Relaxed crystal structures

Nb2SiO4 (Fd-3m), relaxed in r2SCAN:
{"group": "Fd-3m", "origin": 2, "cell": {"a": 8.45}, "sites": [["Nb", "16d", 0.5, 0.5, 0.5], ["Si", "8a", 0.125, 0.125, 0.125], ["O", "32e", 0.2353, 0.2353, 0.2353]]}

CrV7Si3BO16 (R3m), relaxed in r2SCAN:
{"group": "R3m", "cell": {"a": 5.689, "c": 28.259}, "sites": [["Cr", "3a", 0, 0, 0.0022], ["V", "3a", 0, 0, 0.4998], ["V", "9b", 0.498, 0.502, 0.2519], ["V", "9b", 0.4957, 0.5043, 0.7474], ["B", "3a", 0, 0, 0.6855], ["Si", "3a", 0, 0, 0.1876], ["Si", "3a", 0, 0, 0.3144], ["Si", "3a", 0, 0, 0.8117], ["O", "3a", 0, 0, 0.1299], ["O", "3a", 0, 0, 0.6331], ["O", "3a", 0, 0, 0.3717], ["O", "3a", 0, 0, 0.87], ["O", "9b", 0.8143, 0.1857, 0.0375], ["O", "9b", 0.1758, 0.8242, 0.9618], ["O", "9b", 0.8222, 0.1778, 0.5411], ["O", "9b", 0.1768, 0.8232, 0.4586]]}

KMo3Si2O9 (Ama2), relaxed in r2SCAN:
{"group": "Ama2", "cell": {"a": 13.715, "b": 9.82, "c": 5.719}, "sites": [["K", "4b", 0.25, 0.1652, 0], ["Mo", "4a", 0, 0, 0.0361], ["Mo", "8c", 0.003, 0.2338, 0.2422], ["Si", "8c", 0.1324, 0.4995, 0.0312], ["O", "4b", 0.25, 0.499, 0.066], ["O", "8c", 0.0846, 0.0828, 0.7497], ["O", "8c", 0.0896, 0.3357, 0.4887], ["O", "8c", 0.0943, 0.3427, 0.0056], ["O", "8c", 0.1041, 0.0738, 0.285]]}

V2SiO4 (Fddd), relaxed in r2SCAN:
{"group": "Fddd", "origin": 2, "cell": {"a": 5.624, "b": 11.48, "c": 9.265}, "sites": [["V", "16g", 0.125, 0.125, 0.4351], ["Si", "8a", 0.125, 0.125, 0.125], ["O", "32h", 0.958, 0.0505, 0.2349]]}
